Relaxed structures: amorphous Zn60W20Ge11In9 oxide

A learned potential made each cell by melting and quenching, and DFT then relaxed it at 0 K.

A cell of the glass, with its volume free (Ge4In4O62W8Zn24), relaxed in r2SCAN+rVV10:
102
Lattice="10.8914 0 0 0 10.8914 0 0 0 10.8914" pbc="T T T"
O 7.159 4.883 0.245
O 10.131 6.389 0.352
O 6.827 1.309 0.536
O 1.942 2.387 0.487
O 9.838 1.555 0.631
O 4.113 0.917 0.767
Ge 10.207 4.683 0.813
Zn 1.209 8.897 1.087
W 5.638 10.792 1.117
O 3.05 6.154 1.222
O 7.665 7.418 1.202
O 10.162 9.126 1.169
Ge 9.396 7.568 1.487
O 4.524 9.292 1.529
Zn 5.255 3.784 1.738
O 1.62 10.842 1.743
Zn 8.166 2.19 1.83
Zn 4.813 7.32 1.826
Zn 10.397 0.061 1.887
O 8.953 4.1 1.918
O 0.623 4.518 1.956
W 2.399 1.682 2.104
Zn 7.407 5.503 2.142
Zn 2.461 4.847 2.427
O 5.38 5.608 2.442
O 3.511 3.188 2.494
O 1.861 8.099 2.682
O 6.311 10.877 2.802
O 6.58 2.875 2.861
O 9.167 0.918 3.073
O 9.827 6.913 3.103
O 1.142 2.093 3.294
In 3.26 9.473 3.258
O 3.689 0.78 3.396
Zn 10.53 4.048 3.524
Zn 0.81 6.929 3.726
Zn 5.45 1.611 3.806
O 4.685 8.06 3.876
Zn 8.27 10.365 3.955
O 7.415 5.397 4.137
O 7.536 8.642 4.135
O 1.607 5.117 4.209
O 10.245 9.594 4.234
Zn 5.461 5.775 4.361
Zn 7.54 3.506 4.57
Zn 8.475 6.913 4.627
Zn 9.99 1.573 4.813
O 2.082 10.19 4.81
O 9.457 3.381 4.863
Ge 5.991 8.568 4.947
Zn 2.638 1.135 5.077
O 5.987 2.359 5.545
O 1.072 7.807 5.52
W 0.512 9.538 5.544
O 8.511 0.452 5.74
Ge 2.462 4.669 5.696
O 4.049 5.443 5.663
O 5.574 10.043 5.788
O 2.745 2.928 5.919
O 6.22 7.081 5.856
O 0.467 0.756 6.063
Zn 6.772 0.701 6.328
O 9.284 7.279 6.3
O 3.59 0.578 6.754
O 3.294 8.749 6.865
O 1.539 5.273 7.031
Zn 2.02 7.23 7.244
O 10.58 9.487 7.179
Zn 9.618 0.243 7.272
In 4.617 2.417 7.26
Zn 1.658 1.779 7.371
In 5.131 6.324 7.386
W 4.43 9.891 7.638
W 9.697 7.219 8.038
O 5.858 0.693 8.055
O 5.078 4.266 8.09
O 5.699 8.678 8.186
O 0.183 2.664 8.26
O 9.53 5.496 8.407
O 0.525 7.445 8.445
O 3.488 6.738 8.52
Zn 0.439 4.643 8.564
O 3.029 2.246 8.735
O 6.678 6.051 8.835
O 9.043 0.888 8.986
O 7.315 3.026 9.09
O 8.616 8.207 9.103
O 3.684 10.185 9.221
Zn 7.074 1.053 9.514
W 6.326 4.373 9.654
O 0.843 0.524 9.781
W 10.45 1.75 9.813
O 1.941 5.211 9.947
Zn 2.837 0.776 10.043
In 6.765 7.864 10.025
Zn 2.973 3.601 10.074
O 10.418 3.706 10.27
W 3.043 6.706 10.352
O 2.117 8.198 10.479
O 4.83 3.817 10.683
O 4.878 7.082 10.678
O 6.471 9.815 10.726

A cell of the glass, with its volume free (Ge4In4O62W8Zn24), relaxed in r2SCAN+rVV10:
102
Lattice="10.8667 0 0 0 10.8667 0 0 0 10.8667" pbc="T T T"
Ge 9.631 9.591 0.033
O 10.721 0.093 0.079
O 7.964 9.975 0.372
Zn 8.506 4.02 0.474
O 3.104 8.222 0.627
Zn 2.498 3.551 0.736
O 10.163 8.207 0.959
O 6.856 2.267 1.124
O 5.644 4.635 1.083
W 10.572 1.908 1.215
Zn 1.195 7.908 1.212
Zn 3.59 6.522 1.425
O 7.098 7.661 1.373
Zn 8.898 6.749 1.485
O 10.312 3.634 1.664
O 3.572 0.291 1.818
O 9.101 1.163 1.962
O 8.093 5.013 2.076
Zn 7.205 9.316 2.289
O 0.979 1.508 2.38
Zn 6.507 6.072 2.413
O 1.775 6.35 2.387
O 1.587 9.307 2.542
O 2.838 3.778 2.64
W 7.077 1.797 2.849
O 4.647 6.203 2.921
O 10.08 6.62 3.124
W 3.108 10.072 3.096
O 6.82 0.071 3.164
O 4.606 9.059 3.292
Zn 9.411 4.375 3.379
O 8.816 9.024 3.384
O 5.529 2.473 3.506
Zn 2.482 2.163 3.551
Zn 4.508 4.353 3.559
O 8.292 2.659 3.877
W 1.457 5.516 3.976
O 0.442 4.056 4.133
O 6.915 6.891 4.305
W 9.896 8.025 4.329
Zn 4.995 7.467 4.362
O 2.806 0.477 4.454
O 2.561 8.651 4.879
O 2.918 5.252 4.955
O 0.079 9.385 5.028
O 5.843 4.596 5.085
O 0.574 6.6 5.149
O 8.907 4.806 5.341
Ge 7.272 5.574 5.419
O 10.348 1.343 5.595
Zn 5.63 2.717 5.556
O 3.67 2.74 5.665
O 8.943 7.505 5.703
Zn 8.907 2.81 5.859
O 4.368 7.428 6.218
O 7.185 2.285 6.504
W 10.607 10.69 6.456
In 3.168 0.971 6.628
Zn 10.662 5.418 6.638
W 2.889 8.605 6.59
O 9.007 9.957 6.72
Zn 3.148 4.225 6.766
O 4.204 9.972 6.928
O 1.611 10.226 6.877
O 7.157 5.866 7.175
O 1.662 7.527 7.331
Zn 8.56 8.182 7.524
O 1.407 4.765 7.654
O 9.683 3.505 7.795
In 5.449 6.824 7.902
O 4.881 1.328 8.039
O 9.729 6.475 7.982
O 10.546 0.545 8.185
O 2.115 1.916 8.19
Zn 6.438 2.453 8.245
O 4.179 5.092 8.239
In 5.943 10.372 8.241
O 6.816 8.459 8.335
Zn 8.359 4.899 8.446
Zn 9.107 1.798 8.605
Zn 0.713 3.22 8.639
O 3.66 8.023 8.746
O 7.443 0.824 8.924
In 2.409 6.188 8.939
O 9.657 8.665 9.342
O 6.695 3.982 9.389
Zn 1.11 0.605 9.483
Zn 3.601 1.494 9.507
Ge 10.14 6.935 9.641
O 2.78 10.599 9.797
O 5.663 6.437 9.998
O 0.891 6.773 10.235
Ge 3.677 9.154 10.152
O 5.336 9.717 10.233
W 5.135 4.632 10.287
O 4.201 3.011 10.397
O 8.935 5.87 10.395
O 9.178 2.409 10.482
Zn 6.633 8.21 10.451
O 1.068 2.541 10.616
Zn 7.699 1.003 10.828
O 3.253 5.317 10.773

A cell of the glass, with its volume free (Ge5In2O60W8Zn23), relaxed in r2SCAN+rVV10:
98
Lattice="11.0128 0 0 0 11.0128 0 0 0 11.0128" pbc="T T T"
O 9.721 4.6 0.352
Zn 0.991 2.823 0.48
Zn 3.009 9.278 0.475
Zn 7.506 10.926 0.503
O 4.391 2.119 0.701
O 4.712 5.524 0.717
W 8.817 3.103 0.868
O 7.07 3.676 0.917
O 1.095 9.111 0.881
O 4.404 10.467 1.104
Zn 0.404 10.966 1.114
O 7.125 6.453 1.398
Zn 5.156 3.628 1.586
O 6.861 9.4 1.588
O 10.352 2.348 1.666
Zn 9.002 5.87 1.778
O 7.926 1.299 1.866
O 1.429 6.311 1.853
O 9.817 7.562 2.008
Ge 0.585 7.806 1.965
Zn 8.51 8.882 2.367
Ge 5.307 9.678 2.387
O 10.1 10.443 2.45
O 1.906 0.479 2.484
Zn 5.247 6.441 2.578
O 4.381 8.15 2.681
O 1.435 3.282 2.829
O 8.889 4.239 2.848
Ge 8.876 0.548 3.148
O 5.406 4.65 3.203
O 4.101 2.318 3.337
W 2.375 1.893 3.441
Zn 10.48 3.301 3.58
O 0.968 8.378 3.588
Zn 7.295 4.525 3.796
O 5.261 10.519 3.881
Zn 2.879 8.344 4.026
O 8.165 10.133 3.995
Zn 10.689 9.586 4.192
O 9.628 1.634 4.262
O 6.937 6.506 4.391
Zn 4.772 3.575 4.725
O 1.922 1.698 5.174
O 3.108 6.843 5.2
O 2.746 9.815 5.271
O 10.813 3.866 5.425
O 6.677 3.737 5.45
In 6.47 10.219 5.484
Zn 1.271 0 5.882
O 10.592 10.266 5.903
Zn 9.441 0.759 6.026
O 7.499 0.917 5.991
O 4.888 1.874 6.139
O 3.589 4.276 6.093
W 6.857 6.846 6.155
O 7.445 8.516 6.301
Ge 6.545 2.307 6.449
W 2.975 5.843 6.676
O 1.245 5.483 6.845
O 5.205 6.689 6.847
Ge 3.434 9.714 6.881
O 7.936 5.771 7.048
Zn 3.293 2.011 7.146
O 5.129 9.867 7.066
W 0.134 3.62 7.153
O 10.208 2.012 7.358
O 2.463 0.147 7.478
O 2.88 8.201 7.672
O 1.715 2.976 7.772
O 7.205 2.689 8.027
O 8.738 10.731 8.164
O 10.139 4.524 8.305
Zn 7.347 4.524 8.429
O 3.394 5.697 8.52
Zn 8.695 1.625 8.595
O 9.152 7.899 8.783
Zn 4.337 7.461 8.892
O 0.385 9.711 8.978
O 4.177 2.029 9.058
Zn 1.503 8.073 9.124
Zn 1.573 0.376 9.187
W 9.592 9.537 9.181
Zn 3.84 3.962 9.531
O 5.675 4.651 9.557
Zn 9.852 5.994 9.599
O 7.947 5.674 9.909
O 0.523 6.695 9.959
O 5.892 7.526 10.016
O 3.278 10.665 9.968
O 6.262 0.426 10.169
W 4.559 0.884 10.443
O 8.846 2.147 10.382
O 3.07 7.737 10.39
O 0.769 1.116 10.678
O 2.329 3.934 10.759
W 6.322 5.982 10.783
O 9.093 9.932 10.858
In 2.199 5.94 11.009

A cell of the glass, with its volume free (Ge4In4O62W8Zn24), relaxed in r2SCAN+rVV10:
102
Lattice="10.7678 0 0 0 10.7678 0 0 0 10.7678" pbc="T T T"
W 3.014 6.611 0.025
Zn 8.544 6.687 0.028
O 3.797 4.923 0.517
Zn 10.658 4.966 0.482
O 5.874 3.129 0.677
O 4.928 0.743 0.826
O 4.362 7.476 0.802
Zn 0.07 8.062 0.798
O 10.193 3.081 0.874
O 6.959 5.686 1.127
Ge 1.045 2.443 1.21
O 8.901 8.932 1.309
O 7.604 1.154 1.404
O 9.937 6.374 1.508
O 1.647 0.848 1.626
O 3.43 9.88 1.823
W 6.182 4.359 1.952
O 2.197 6.351 1.989
O 6.374 9.151 2.218
O 3.782 2.566 2.286
Zn 3.044 4.523 2.378
Zn 4.664 8.427 2.434
W 3.854 0.797 2.542
O 0.826 8.75 2.483
O 1.376 3.605 2.552
W 8.027 9.082 2.863
Zn 8.554 1.825 2.956
O 7.465 3.713 2.987
O 4.855 4.991 3.076
In 0.439 10.664 3.167
O 10.492 1.903 3.258
Ge 1.875 7.547 3.262
Zn 9.905 6.299 3.444
O 9.036 10.533 3.44
O 5.166 0.559 3.681
O 8.449 7.563 3.691
O 3.438 8.06 3.884
O 2.531 0.636 4.002
O 10.074 4.554 4.287
W 0.498 3.273 4.379
O 0.826 6.809 4.452
O 7.425 1.837 4.623
O 6.927 9.539 4.713
O 2.112 3.889 5.004
Zn 4.793 5.416 4.981
O 5.94 7.014 4.951
O 0.742 9.995 5.203
Zn 7.152 3.739 5.343
W 6.789 0.382 5.509
O 7.996 5.532 5.557
Ge 2.29 10.698 5.616
Zn 4.387 8.066 5.683
O 10.729 2.355 5.805
O 5.234 3.803 5.982
Zn 3.424 3.017 6.217
Zn 1.506 6.239 6.199
O 3.498 6.3 6.217
W 7.342 7.238 6.231
O 8.903 8.122 6.354
O 3.367 9.558 6.443
O 5.352 0.788 6.496
O 2.572 1.304 6.677
Zn 10.569 9.057 6.706
O 8.008 0.26 6.766
Zn 9.475 1.584 7.089
O 8.092 3.118 7.069
O 6.092 8.356 7.121
O 1.189 7.856 7.447
In 9.033 4.927 7.515
O 0.308 5.239 7.458
Zn 4.146 5.253 7.701
O 10.461 10.683 7.741
O 7.37 6.262 7.796
In 3.909 0.424 8.077
Zn 6.443 2.985 8.115
O 3.021 3.674 8.081
Zn 2.858 8.372 8.158
O 10.658 2.348 8.713
Zn 1.208 3.883 8.721
Zn 0.315 6.798 8.849
O 5.48 4.474 8.93
O 3.659 6.682 9.071
Zn 5.97 8.773 9.086
Ge 0.404 0.647 9.165
O 5.14 1.713 9.193
O 4.154 9.435 9.175
O 2.114 0.272 9.343
O 7.563 2.215 9.647
Zn 6.303 5.991 9.557
O 9.148 4.954 9.679
O 9.864 7.905 9.825
O 7.046 10.332 9.943
Zn 9.242 2.979 9.984
In 3.952 3.273 10.011
O 1.357 5.597 10.123
O 6.95 7.592 10.15
Zn 8.908 9.587 10.096
O 10.223 0.191 10.547
O 1.954 2.886 10.54
O 1.895 8.139 10.658
W 6.544 1.116 10.751
Zn 2.844 9.903 10.764

A cell of the glass, with its volume free (Ge5In4O60W7Zn23), relaxed in r2SCAN+rVV10:
99
Lattice="10.8609 0 0 0 10.8609 0 0 0 10.8609" pbc="T T T"
O 8.124 6.906 0.02
O 1.188 5.79 0.095
Zn 10.721 9.37 0.138
O 0.568 3.33 0.23
Ge 2.221 7.21 0.157
W 8.033 0.463 0.282
O 8.397 9.354 0.549
O 6.283 0.152 0.695
Zn 3.217 3.025 0.668
O 3.788 9.752 0.89
Ge 2.407 10.835 0.913
O 5.091 3.098 1.015
O 0.735 10.64 1.422
O 5.336 6.413 1.568
Zn 1.039 4.575 1.705
O 8.734 1.036 1.834
W 8.58 7.553 1.754
O 10.327 8.099 1.822
O 3.1 1.254 1.918
O 2.42 7.386 1.908
Zn 4.858 0.111 2.317
O 2.805 4.034 2.273
O 8.774 5.98 2.483
Zn 10.646 0.904 2.738
In 4.915 4.383 2.687
O 6.933 3.908 2.901
O 7.411 8.279 2.876
Zn 7.525 2.144 3.042
In 4.241 7.616 2.983
O 0.306 2.727 3.118
Zn 0.808 7.356 3.065
O 0.44 5.45 3.339
Zn 2.419 2.395 3.403
O 5.877 1.205 3.53
O 4.391 9.532 3.547
Zn 7.781 5.105 4.016
O 10.159 10.39 3.992
O 4.555 5.923 4.096
Ge 0.037 4.045 4.312
O 4.034 3.078 4.456
O 8.556 1.62 4.596
O 1.08 8.286 4.712
Zn 6.958 8.176 4.846
O 1.939 1.039 4.876
Ge 5.324 1.985 5.002
O 9.347 4.337 5.078
O 7.618 9.918 5.111
O 7.305 6.354 5.349
Zn 4.675 9.875 5.399
W 9.11 10.831 5.358
O 1.212 3.615 5.546
O 6.448 3.091 5.753
Zn 3.172 4.344 5.774
O 2.303 6.094 5.778
Zn 5.238 6.386 5.895
O 5.359 8.257 5.962
O 4.94 0.717 6.172
O 10.394 1.637 6.254
W 1.196 7.378 6.254
W 1.381 1.716 6.413
In 8.523 2.852 6.378
O 10.42 6.753 6.637
Zn 8.657 6.059 6.685
O 9.897 9.93 6.746
O 2.884 2.685 7.029
O 4.532 5.091 7.123
O 8.02 0.972 7.173
Zn 5.994 3.925 7.492
O 2.036 8.394 7.453
O 1.665 0.379 7.583
O 7.914 4.426 7.624
Zn 6.178 0.644 7.788
O 7.745 7.229 8.195
Zn 9.36 0.064 8.277
O 1.56 5.502 8.345
O 0.469 2.829 8.466
O 5.556 2.389 8.653
Zn 3.48 5.201 8.69
Zn 2.501 9.771 8.692
O 4.356 10.657 8.738
In 3.538 1.788 8.789
O 7.438 10.131 9.163
W 0.672 4.379 9.444
O 9.892 5.045 9.439
Zn 8.022 5.271 9.386
O 9.773 8.561 9.385
W 8.011 8.385 9.523
O 2.854 3.615 9.723
O 6.137 5.188 9.876
O 9.815 0.324 10.125
O 3.709 6.662 10.117
O 2.157 0.746 10.172
Zn 0.379 1.619 10.173
O 6.03 8.159 10.197
O 7.797 2.033 10.31
O 1.664 8.722 10.313
Zn 5.096 9.882 10.313
Zn 6.135 3.11 10.378
Ge 5.421 6.572 10.71

A cell of the glass, with its volume free (Ge4In4O62W8Zn24), relaxed in r2SCAN+rVV10:
102
Lattice="10.9035 0 0 0 10.9035 0 0 0 10.9035" pbc="T T T"
O 8.38 0.963 0.002
Zn 2.787 7.618 0.145
Zn 4.918 10.282 0.204
O 9.641 8.43 0.327
Zn 9.458 10.324 0.342
O 3.034 9.639 0.49
W 1.42 2.735 0.648
O 8.833 5.75 0.578
O 5.528 8.479 0.929
W 7.653 4.455 0.985
Zn 4.228 4.966 1.095
O 2.817 1.726 1.163
O 6.226 5.691 1.189
Zn 10.618 4.818 1.497
O 5.6 0.55 1.621
Zn 4.666 2.272 1.731
O 1.662 4.279 1.713
O 0.754 10.266 1.655
Zn 9.49 7.301 1.801
In 7.629 1.36 1.972
O 2.435 7.762 2.129
O 0.324 2.146 2.178
O 6.557 3.179 2.196
O 8.929 3.74 2.181
Ge 2.25 9.5 2.183
O 9.24 0.054 2.324
W 6.036 7.516 2.319
O 7.772 7.442 2.625
Ge 10.854 0.553 2.742
O 4.056 3.851 2.71
O 10.31 6.042 2.952
O 4.788 6.389 3.095
O 3.107 10.495 3.296
Zn 5.062 10.556 3.275
Zn 2.256 3.956 3.645
O 5.737 8.779 3.648
Zn 3.025 7.019 3.82
O 7.123 0.54 3.916
In 5.571 4.408 4.02
Zn 9.122 4.807 3.957
O 0.692 8.66 4.094
O 0.462 0.496 4.407
Zn 0.246 6.809 4.55
O 1.871 5.67 4.589
O 7.392 5.125 4.685
Zn 2.817 0.794 4.959
O 2.522 2.656 5.027
O 4.816 0.455 5.129
O 10.233 3.646 5.119
Ge 0.603 9.861 5.346
O 3.605 8.034 5.372
W 6.505 1.074 5.518
Zn 5.529 8.178 5.529
O 5.952 2.807 5.605
O 4.638 5.255 5.669
O 8.378 1.809 5.809
O 9.621 6.564 5.856
O 2.131 10.239 6.18
Zn 2.881 5.63 6.297
O 10.109 9.871 6.392
W 9.667 2.8 6.603
In 7.659 5.823 6.643
O 7.108 7.929 6.614
Zn 1.871 3.176 6.723
O 1.261 7.798 6.785
Zn 9.127 8.27 6.809
O 6.796 0.019 6.934
Zn 5.312 4.014 7.007
O 0.33 2.068 7.15
W 2.883 8.467 7.128
O 4.881 9.217 7.244
Zn 10.747 5.915 7.331
O 9.122 4.292 7.482
O 1.441 4.949 7.563
O 3.591 3.373 7.803
O 3.517 6.873 7.844
O 6.325 5.198 8.1
Zn 9.744 10.797 8.063
W 6.454 9.248 8.285
O 9.013 1.65 8.361
O 8.279 9.462 8.423
O 9.767 7.172 8.468
O 5.772 2.231 8.558
O 2.674 9.312 8.718
Zn 5.048 6.248 9.048
Zn 7.275 1.294 9.288
O 6.129 7.836 9.281
W 4.174 2.565 9.351
Zn 2.011 5.343 9.404
O 10.85 9.77 9.438
O 3.563 0.911 9.596
O 6.056 10.52 9.561
Ge 10.561 7.996 9.766
Zn 9.648 2.444 10.032
In 1.789 10.667 9.999
O 2.433 3.444 10.058
O 1.09 7.043 10.189
O 7.707 3.463 10.442
O 0.58 1.354 10.479
O 3.68 6.009 10.471
O 10.802 3.775 10.763
O 4.884 3.316 10.852
